Relaxed structures: P63/mmc Nb2AlC(0001) on Fm-3m Cu(111)

12 cells of Nb2AlC(0001) on 19 of Cu(111), with [1-100] along [2-53]; the film is strained by +2.6% and +2.6% in the plane and −2.2% along its normal. The learned potential PET-MAD placed the film on the substrate, for up to three pairs of terminations. DFT then relaxed up to 6 Å on each side of the interface, with the rest of the substrate held and the rest of the film rigid, and the same atoms of each slab alone.

The interface (24 Al, 24 C, 114 Cu and 48 Nb atoms), relaxed in r2SCAN+rVV10:
210
Lattice="-1.262 -10.929 0 8.8338 -6.5574 0 0 0 38.4" pbc="T T F"
Cu 5.048 -14.577 7.28
Cu 7.572 -14.577 7.28
Cu 1.262 -12.391 7.28
Cu 3.787 -12.391 7.28
Cu 6.31 -12.391 7.28
Cu 0.001 -10.205 7.28
Cu 2.525 -10.205 7.28
Cu 5.048 -10.205 7.28
Cu 7.572 -10.205 7.28
Cu 1.263 -8.019 7.28
Cu 3.787 -8.019 7.28
Cu 6.31 -8.019 7.28
Cu 0.001 -5.834 7.28
Cu 2.525 -5.834 7.28
Cu 5.048 -5.834 7.28
Cu 7.572 -5.834 7.28
Cu 1.263 -3.648 7.28
Cu 3.787 -3.648 7.28
Cu 0.001 -1.462 7.28
Cu 7.572 -16.034 9.307
Cu 3.786 -13.849 9.307
Cu 6.31 -13.849 9.307
Cu 0 -11.663 9.307
Cu 2.524 -11.663 9.307
Cu 5.048 -11.663 9.307
Cu 7.572 -11.663 9.307
Cu 1.262 -9.477 9.307
Cu 3.786 -9.477 9.307
Cu 6.31 -9.477 9.307
Cu 0 -7.291 9.307
Cu 2.524 -7.291 9.307
Cu 5.048 -7.291 9.307
Cu 7.572 -7.291 9.307
Cu 1.262 -5.106 9.307
Cu 3.786 -5.106 9.307
Cu 6.31 -5.106 9.307
Cu 0 -2.92 9.307
Cu 2.524 -2.92 9.307
Cu 6.315 -15.298 11.34
Cu 2.529 -13.113 11.34
Cu 5.053 -13.113 11.34
Cu 7.577 -13.113 11.34
Cu -1.257 -10.927 11.34
Cu 1.267 -10.927 11.34
Cu 3.791 -10.927 11.34
Cu 6.315 -10.927 11.34
Cu 0.005 -8.741 11.34
Cu 2.529 -8.741 11.34
Cu 5.053 -8.741 11.34
Cu 7.577 -8.741 11.34
Cu 1.267 -6.555 11.34
Cu 3.791 -6.555 11.34
Cu 6.315 -6.555 11.34
Cu 0.005 -4.369 11.34
Cu 2.529 -4.369 11.34
Cu 5.053 -4.369 11.34
Cu 1.267 -2.184 11.34
Cu 6.311 -12.402 13.333
Cu 5.032 -10.202 13.349
Cu 7.578 -10.176 13.333
Cu 5.046 -14.582 13.404
Cu 7.603 -14.582 13.373
Cu 1.253 -12.391 13.406
Cu 3.759 -12.411 13.371
Cu 0.017 -10.197 13.407
Cu 2.52 -10.217 13.395
Cu 1.298 -8.032 13.401
Cu 3.798 -8.015 13.42
Cu 6.312 -7.98 13.389
Cu 0.039 -5.842 13.351
Cu 2.552 -5.839 13.429
Cu 7.583 -5.807 13.42
Cu 3.783 -3.658 13.435
Cu 1.275 -3.638 13.386
Cu 0.007 -1.423 13.383
Cu 5.055 -5.821 13.454
Cu 5.029 -11.711 15.314
Cu 7.597 -11.645 15.27
Cu 6.272 -9.471 15.33
Cu 6.367 -13.868 15.37
Cu 3.759 -9.522 15.435
Cu 0.055 -7.288 15.398
Cu 1.273 -5.062 15.43
Cu -0.023 -2.862 15.37
Cu 7.611 -16.03 15.475
Cu 3.804 -13.871 15.472
Cu 2.503 -11.692 15.459
Cu -0.011 -11.644 15.483
Cu 1.271 -9.495 15.49
Cu 2.529 -7.293 15.515
Cu 5.029 -7.306 15.515
Cu 7.561 -7.272 15.461
Cu 6.339 -5.111 15.525
Cu 2.506 -2.894 15.495
Cu 3.791 -5.093 15.568
Cu 6.304 -11.005 17.228
Cu 7.681 -12.987 17.335
Cu 5.246 -13.159 17.427
Cu 7.39 -8.803 17.426
Cu -0.119 -4.253 17.365
Cu 3.868 -11.125 17.465
Cu 4.972 -8.947 17.519
Cu 1.245 -6.383 17.543
Cu 6.475 -15.232 17.555
Cu 2.609 -13.181 17.568
Cu 1.286 -10.991 17.608
Cu 2.542 -8.816 17.585
Cu 0.097 -8.618 17.566
Cu 6.257 -6.645 17.611
Cu 8.774 -6.538 17.581
Cu 2.449 -4.257 17.621
Cu 1.107 -2.145 17.552
Cu 3.739 -6.585 17.667
Cu 5.175 -4.38 17.654
Nb 6.232 -10.718 19.747
Nb 7.513 -13.702 19.775
Nb 4.324 -13.316 19.8
Nb 3.069 -10.362 19.799
Nb -0.062 -10.021 19.808
Nb 8.155 -8.162 19.792
Nb 4.974 -7.799 19.821
Nb 1.847 -7.467 19.815
Nb 6.87 -5.291 19.825
Nb 3.731 -4.919 19.839
Nb 0.613 -4.55 19.785
Nb 2.474 -2 19.812
C 7.717 -11.837 20.915
C 4.57 -11.47 20.943
C 5.821 -14.382 20.977
C 1.412 -11.109 20.993
C 6.465 -8.921 20.956
C 3.313 -8.556 20.999
C 0.15 -8.193 20.984
C 8.352 -6.368 21
C 5.198 -6.004 21.022
C 2.045 -5.649 21.002
C 3.932 -3.097 21.01
C 0.778 -2.733 20.972
Nb 7.296 -15.476 22.204
Nb 6.041 -12.556 22.175
Nb 2.89 -12.193 22.201
Nb 7.925 -10.024 22.177
Nb 4.781 -9.661 22.192
Nb 1.615 -9.289 22.204
Nb 6.673 -7.114 22.212
Nb 3.508 -6.742 22.227
Nb 0.342 -6.369 22.193
Nb 5.411 -4.181 22.223
Nb 2.244 -3.82 22.214
Nb 0.99 -0.915 22.202
Al 7.51 -13.656 24.413
Al 4.355 -13.292 24.413
Al 6.248 -10.742 24.413
Al 3.093 -10.378 24.413
Al -0.062 -10.013 24.413
Al 8.141 -8.192 24.413
Al 4.986 -7.828 24.413
Al 1.831 -7.463 24.413
Al 6.879 -5.277 24.413
Al 3.724 -4.913 24.413
Al 0.569 -4.549 24.413
Al 2.462 -1.999 24.413
Nb 7.3 -15.482 26.602
Nb 6.038 -12.568 26.602
Nb 2.883 -12.204 26.602
Nb 7.931 -10.018 26.602
Nb 4.776 -9.654 26.602
Nb 1.621 -9.289 26.602
Nb 6.669 -7.104 26.602
Nb 3.514 -6.739 26.602
Nb 0.359 -6.375 26.602
Nb 5.407 -4.189 26.602
Nb 2.252 -3.825 26.602
Nb 0.99 -0.91 26.602
C 5.826 -14.387 27.81
C 7.719 -11.837 27.81
C 4.564 -11.473 27.81
C 1.409 -11.109 27.81
C 6.457 -8.923 27.81
C 3.302 -8.559 27.81
C 0.148 -8.194 27.81
C 8.35 -6.373 27.81
C 5.195 -6.009 27.81
C 2.041 -5.644 27.81
C 3.933 -3.094 27.81
C 0.779 -2.73 27.81
Nb 7.51 -13.659 29.02
Nb 4.355 -13.295 29.02
Nb 6.248 -10.745 29.02
Nb 3.093 -10.381 29.02
Nb -0.062 -10.017 29.02
Nb 8.141 -8.195 29.02
Nb 4.986 -7.831 29.02
Nb 1.831 -7.466 29.02
Nb 6.878 -5.281 29.02
Nb 3.724 -4.916 29.02
Nb 0.569 -4.552 29.02
Nb 2.462 -2.002 29.02
Al 7.309 -15.485 31.189
Al 6.047 -12.57 31.189
Al 2.892 -12.206 31.189
Al 7.94 -10.02 31.189
Al 4.785 -9.656 31.189
Al 1.63 -9.291 31.189
Al 6.678 -7.106 31.189
Al 3.523 -6.741 31.189
Al 0.368 -6.377 31.189
Al 5.416 -4.191 31.189
Al 2.261 -3.827 31.189
Al 0.999 -0.913 31.189

The strained slab of P63/mmc Nb2AlC(0001) alone (24 Al, 24 C and 48 Nb atoms), relaxed in r2SCAN+rVV10:
96
Lattice="-1.262 -10.929 0 8.8338 -6.5574 0 0 0 25.6" pbc="T T F"
Nb 7.512 -13.657 7.101
Nb 4.357 -13.293 7.101
Nb 6.25 -10.743 7.101
Nb 3.095 -10.379 7.101
Nb -0.06 -10.014 7.101
Nb 8.143 -8.193 7.101
Nb 4.988 -7.829 7.101
Nb 1.833 -7.464 7.101
Nb 6.881 -5.278 7.101
Nb 3.726 -4.914 7.101
Nb 0.571 -4.55 7.101
Nb 2.464 -2 7.101
C 5.829 -14.386 8.22
C 7.722 -11.836 8.22
C 4.567 -11.472 8.22
C 1.412 -11.107 8.22
C 6.46 -8.921 8.22
C 3.305 -8.557 8.22
C 0.15 -8.193 8.22
C 8.353 -6.372 8.22
C 5.198 -6.007 8.22
C 2.043 -5.643 8.22
C 3.936 -3.093 8.22
C 0.781 -2.728 8.22
Nb 7.301 -15.479 9.455
Nb 6.039 -12.565 9.455
Nb 2.884 -12.2 9.455
Nb 7.932 -10.015 9.455
Nb 4.777 -9.65 9.455
Nb 1.622 -9.286 9.455
Nb 6.67 -7.1 9.455
Nb 3.515 -6.736 9.455
Nb 0.36 -6.372 9.455
Nb 5.408 -4.186 9.455
Nb 2.253 -3.821 9.455
Nb 0.991 -0.907 9.455
Al 7.511 -13.657 11.68
Al 4.356 -13.292 11.68
Al 6.249 -10.742 11.68
Al 3.094 -10.378 11.68
Al -0.061 -10.014 11.68
Al 8.142 -8.192 11.68
Al 4.987 -7.828 11.68
Al 1.832 -7.463 11.68
Al 6.88 -5.278 11.68
Al 3.725 -4.913 11.68
Al 0.57 -4.549 11.68
Al 2.463 -1.999 11.68
Nb 7.301 -15.483 13.87
Nb 6.039 -12.568 13.87
Nb 2.884 -12.204 13.87
Nb 7.932 -10.018 13.87
Nb 4.777 -9.654 13.87
Nb 1.622 -9.29 13.87
Nb 6.67 -7.104 13.87
Nb 3.515 -6.739 13.87
Nb 0.36 -6.375 13.87
Nb 5.408 -4.189 13.87
Nb 2.253 -3.825 13.87
Nb 0.991 -0.911 13.87
C 5.828 -14.388 15.078
C 7.721 -11.838 15.078
C 4.566 -11.473 15.078
C 1.411 -11.109 15.078
C 6.459 -8.923 15.078
C 3.304 -8.559 15.078
C 0.149 -8.195 15.078
C 8.352 -6.373 15.078
C 5.197 -6.009 15.078
C 2.042 -5.645 15.078
C 3.935 -3.094 15.078
C 0.78 -2.73 15.078
Nb 7.511 -13.66 16.288
Nb 4.356 -13.295 16.288
Nb 6.249 -10.745 16.288
Nb 3.094 -10.381 16.288
Nb -0.061 -10.017 16.288
Nb 8.142 -8.195 16.288
Nb 4.987 -7.831 16.288
Nb 1.832 -7.467 16.288
Nb 6.88 -5.281 16.288
Nb 3.725 -4.917 16.288
Nb 0.57 -4.552 16.288
Nb 2.463 -2.002 16.288
Al 7.31 -15.485 18.457
Al 6.048 -12.57 18.457
Al 2.893 -12.206 18.457
Al 7.941 -10.02 18.457
Al 4.786 -9.656 18.457
Al 1.631 -9.292 18.457
Al 6.679 -7.106 18.457
Al 3.524 -6.742 18.457
Al 0.369 -6.377 18.457
Al 5.417 -4.191 18.457
Al 2.262 -3.827 18.457
Al 1 -0.913 18.457

The interface (24 Al, 24 C, 114 Cu and 48 Nb atoms), relaxed in r2SCAN+rVV10:
210
Lattice="-1.262 -10.929 0 8.8338 -6.5574 0 0 0 38.4" pbc="T T F"
Cu 5.048 -14.577 7.391
Cu 7.572 -14.577 7.391
Cu 1.262 -12.391 7.391
Cu 3.787 -12.391 7.391
Cu 6.31 -12.391 7.391
Cu 0.001 -10.205 7.391
Cu 2.525 -10.205 7.391
Cu 5.048 -10.205 7.391
Cu 7.572 -10.205 7.391
Cu 1.263 -8.019 7.391
Cu 3.787 -8.019 7.391
Cu 6.31 -8.019 7.391
Cu 0.001 -5.834 7.391
Cu 2.525 -5.834 7.391
Cu 5.048 -5.834 7.391
Cu 7.572 -5.834 7.391
Cu 1.263 -3.648 7.391
Cu 3.787 -3.648 7.391
Cu 0.001 -1.462 7.391
Cu 7.572 -16.034 9.418
Cu 3.786 -13.849 9.418
Cu 6.31 -13.849 9.418
Cu 0 -11.663 9.418
Cu 2.524 -11.663 9.418
Cu 5.048 -11.663 9.418
Cu 7.572 -11.663 9.418
Cu 1.262 -9.477 9.418
Cu 3.786 -9.477 9.418
Cu 6.31 -9.477 9.418
Cu 0 -7.291 9.418
Cu 2.524 -7.291 9.418
Cu 5.048 -7.291 9.418
Cu 7.572 -7.291 9.418
Cu 1.262 -5.106 9.418
Cu 3.786 -5.106 9.418
Cu 6.31 -5.106 9.418
Cu 0 -2.92 9.418
Cu 2.524 -2.92 9.418
Cu 6.315 -15.298 11.451
Cu 2.529 -13.113 11.451
Cu 5.053 -13.113 11.451
Cu 7.577 -13.113 11.451
Cu -1.257 -10.927 11.451
Cu 1.267 -10.927 11.451
Cu 3.791 -10.927 11.451
Cu 6.315 -10.927 11.451
Cu 0.005 -8.741 11.451
Cu 2.529 -8.741 11.451
Cu 5.053 -8.741 11.451
Cu 7.577 -8.741 11.451
Cu 1.267 -6.555 11.451
Cu 3.791 -6.555 11.451
Cu 6.315 -6.555 11.451
Cu 0.005 -4.369 11.451
Cu 2.529 -4.369 11.451
Cu 5.053 -4.369 11.451
Cu 1.267 -2.184 11.451
Cu 5.073 -14.581 13.501
Cu 1.258 -12.371 13.477
Cu 3.782 -12.373 13.48
Cu 6.305 -12.404 13.515
Cu 0.004 -10.189 13.546
Cu 2.518 -10.176 13.508
Cu 5.047 -10.197 13.495
Cu 7.564 -10.225 13.492
Cu 1.255 -8.018 13.538
Cu 3.797 -8.012 13.499
Cu 6.338 -8.024 13.499
Cu -0.014 -5.858 13.508
Cu 2.533 -5.844 13.476
Cu 5.089 -5.838 13.479
Cu 7.603 -5.835 13.535
Cu 1.256 -3.666 13.462
Cu 3.8 -3.644 13.452
Cu 0.014 -1.462 13.504
Cu 7.578 -14.585 13.565
Cu 3.825 -5.114 15.446
Cu 2.507 -2.92 15.426
Cu 3.797 -13.832 15.468
Cu 2.503 -11.627 15.509
Cu 5.033 -11.646 15.534
Cu 6.301 -9.485 15.546
Cu 5.082 -7.301 15.522
Cu 1.255 -5.147 15.49
Cu -0.02 -2.953 15.498
Cu 6.312 -13.841 15.623
Cu -0.015 -11.656 15.568
Cu 7.555 -11.681 15.572
Cu 1.259 -9.476 15.644
Cu 3.794 -9.464 15.56
Cu 2.538 -7.299 15.554
Cu 7.583 -7.306 15.582
Cu 6.343 -5.097 15.563
Cu 7.572 -16.032 15.689
Cu 0.006 -7.303 15.663
Cu 2.475 -13.15 17.417
Cu 2.571 -4.374 17.389
Cu 3.846 -6.509 17.521
Cu 5.013 -4.309 17.506
Cu 1.249 -2.278 17.494
Cu 4.971 -13.069 17.601
Cu 3.724 -10.948 17.614
Cu 7.588 -8.822 17.627
Cu 6.302 -6.521 17.626
Cu 0.081 -4.423 17.571
Cu 7.607 -13.089 17.744
Cu 1.216 -11.049 17.702
Cu 6.296 -10.945 17.651
Cu 2.56 -8.752 17.67
Cu 5.062 -8.722 17.683
Cu 8.791 -6.63 17.735
Cu 1.384 -6.543 17.695
Cu 6.249 -15.234 17.788
Cu 0.03 -8.781 17.826
Al 1.925 -4.656 19.649
Al 6.111 -13.31 19.747
Al 3.011 -12.581 19.661
Al 7.81 -10.664 19.711
Al 4.838 -10.257 19.727
Al 6.718 -7.782 19.724
Al 3.479 -7.486 19.712
Al 5.677 -5.026 19.691
Al 1.018 -1.357 19.71
Al 7.395 -16.138 19.788
Al 1.618 -9.807 19.759
Al 0.246 -7.122 19.771
Nb 4.596 -12.122 21.933
Nb 1.43 -11.751 21.925
Nb 6.475 -9.577 21.948
Nb 5.22 -6.677 21.926
Nb 2.05 -6.32 21.927
Nb 3.955 -3.753 21.864
Nb 0.781 -3.382 21.903
Nb 5.864 -15.05 21.959
Nb 7.736 -12.496 21.956
Nb 3.321 -9.219 21.951
Nb 0.167 -8.854 21.99
Nb 8.369 -7.027 21.954
C 4.362 -13.956 23.107
C 3.118 -11.04 23.142
C 8.167 -8.852 23.142
C 5.006 -8.483 23.149
C 6.895 -5.94 23.15
C 3.745 -5.561 23.097
C 0.596 -5.198 23.13
C 2.49 -2.663 23.087
C 7.532 -14.309 23.17
C 6.271 -11.398 23.152
C -0.036 -10.681 23.16
C 1.859 -8.12 23.163
Nb 2.903 -12.867 24.334
Nb 5.419 -4.838 24.34
Nb 2.284 -4.472 24.328
Nb 1.026 -1.575 24.35
Nb 7.323 -16.14 24.377
Nb 6.049 -13.223 24.361
Nb 7.96 -10.667 24.358
Nb 4.799 -10.307 24.362
Nb 1.652 -9.947 24.373
Nb 6.695 -7.755 24.365
Nb 3.542 -7.379 24.355
Nb 0.387 -7.019 24.37
Al 5.851 -15.043 26.549
Al 7.744 -12.493 26.549
Al 4.589 -12.128 26.549
Al 1.434 -11.764 26.549
Al 6.482 -9.578 26.549
Al 3.327 -9.214 26.549
Al 0.172 -8.85 26.549
Al 8.375 -7.028 26.549
Al 5.22 -6.664 26.549
Al 2.065 -6.3 26.549
Al 3.958 -3.75 26.549
Al 0.803 -3.385 26.549
Nb 7.323 -16.136 28.748
Nb 6.061 -13.222 28.748
Nb 2.906 -12.857 28.748
Nb 7.954 -10.672 28.748
Nb 4.799 -10.307 28.748
Nb 1.644 -9.943 28.748
Nb 6.692 -7.757 28.748
Nb 3.537 -7.393 28.748
Nb 0.382 -7.029 28.748
Nb 5.43 -4.843 28.748
Nb 2.275 -4.479 28.748
Nb 1.013 -1.564 28.748
C 7.532 -14.314 29.934
C 4.377 -13.949 29.934
C 6.27 -11.399 29.934
C 3.115 -11.035 29.934
C -0.04 -10.671 29.934
C 8.163 -8.849 29.934
C 5.008 -8.485 29.934
C 1.853 -8.12 29.934
C 6.901 -5.935 29.934
C 3.746 -5.57 29.934
C 0.591 -5.206 29.934
C 2.484 -2.656 29.934
Nb 5.848 -15.042 31.087
Nb 7.741 -12.492 31.087
Nb 4.586 -12.127 31.087
Nb 1.432 -11.763 31.087
Nb 6.479 -9.577 31.087
Nb 3.324 -9.213 31.087
Nb 0.17 -8.848 31.087
Nb 8.372 -7.027 31.087
Nb 5.217 -6.663 31.087
Nb 2.063 -6.298 31.087
Nb 3.955 -3.748 31.087
Nb 0.801 -3.384 31.087

The strained slab of P63/mmc Nb2AlC(0001) alone (24 Al, 24 C and 48 Nb atoms), relaxed in r2SCAN+rVV10:
96
Lattice="-1.262 -10.929 0 8.8338 -6.5574 0 0 0 25.6" pbc="T T F"
Al 7.333 -16.14 7.149
Al 6.071 -13.226 7.149
Al 2.916 -12.862 7.149
Al 7.964 -10.676 7.149
Al 4.809 -10.312 7.149
Al 1.654 -9.947 7.149
Al 6.702 -7.762 7.149
Al 3.547 -7.397 7.149
Al 0.392 -7.033 7.149
Al 5.44 -4.847 7.149
Al 2.285 -4.483 7.149
Al 1.023 -1.569 7.149
Nb 5.856 -15.05 9.309
Nb 7.749 -12.5 9.309
Nb 4.594 -12.136 9.309
Nb 1.439 -11.772 9.309
Nb 6.487 -9.586 9.309
Nb 3.332 -9.222 9.309
Nb 0.177 -8.857 9.309
Nb 8.38 -7.036 9.309
Nb 5.225 -6.671 9.309
Nb 2.07 -6.307 9.309
Nb 3.963 -3.757 9.309
Nb 0.808 -3.393 9.309
C 7.545 -14.319 10.527
C 4.39 -13.955 10.527
C 6.283 -11.405 10.527
C 3.128 -11.041 10.527
C -0.027 -10.676 10.527
C 8.175 -8.855 10.527
C 5.021 -8.491 10.527
C 1.866 -8.126 10.527
C 6.914 -5.94 10.527
C 3.759 -5.576 10.527
C 0.604 -5.212 10.527
C 2.497 -2.662 10.527
Nb 7.337 -16.14 11.741
Nb 6.075 -13.225 11.741
Nb 2.92 -12.861 11.741
Nb 7.968 -10.675 11.741
Nb 4.813 -10.311 11.741
Nb 1.658 -9.947 11.741
Nb 6.706 -7.761 11.741
Nb 3.551 -7.396 11.741
Nb 0.396 -7.032 11.741
Nb 5.444 -4.846 11.741
Nb 2.289 -4.482 11.741
Nb 1.027 -1.568 11.741
Al 5.859 -15.049 13.921
Al 7.751 -12.499 13.921
Al 4.597 -12.134 13.921
Al 1.442 -11.77 13.921
Al 6.49 -9.584 13.921
Al 3.335 -9.22 13.921
Al 0.18 -8.856 13.921
Al 8.382 -7.034 13.921
Al 5.228 -6.67 13.921
Al 2.073 -6.306 13.921
Al 3.966 -3.756 13.921
Al 0.811 -3.391 13.921
Nb 7.331 -16.142 16.12
Nb 6.069 -13.228 16.12
Nb 2.914 -12.863 16.12
Nb 7.962 -10.678 16.12
Nb 4.807 -10.313 16.12
Nb 1.652 -9.949 16.12
Nb 6.7 -7.763 16.12
Nb 3.545 -7.399 16.12
Nb 0.39 -7.035 16.12
Nb 5.438 -4.849 16.12
Nb 2.283 -4.485 16.12
Nb 1.021 -1.57 16.12
C 7.54 -14.32 17.306
C 4.385 -13.955 17.306
C 6.278 -11.405 17.306
C 3.123 -11.041 17.306
C -0.032 -10.677 17.306
C 8.171 -8.855 17.306
C 5.016 -8.491 17.306
C 1.861 -8.127 17.306
C 6.909 -5.941 17.306
C 3.754 -5.576 17.306
C 0.599 -5.212 17.306
C 2.492 -2.662 17.306
Nb 5.856 -15.048 18.458
Nb 7.749 -12.498 18.458
Nb 4.594 -12.133 18.458
Nb 1.439 -11.769 18.458
Nb 6.487 -9.583 18.458
Nb 3.332 -9.219 18.458
Nb 0.177 -8.855 18.458
Nb 8.38 -7.033 18.458
Nb 5.225 -6.669 18.458
Nb 2.07 -6.304 18.458
Nb 3.963 -3.754 18.458
Nb 0.808 -3.39 18.458
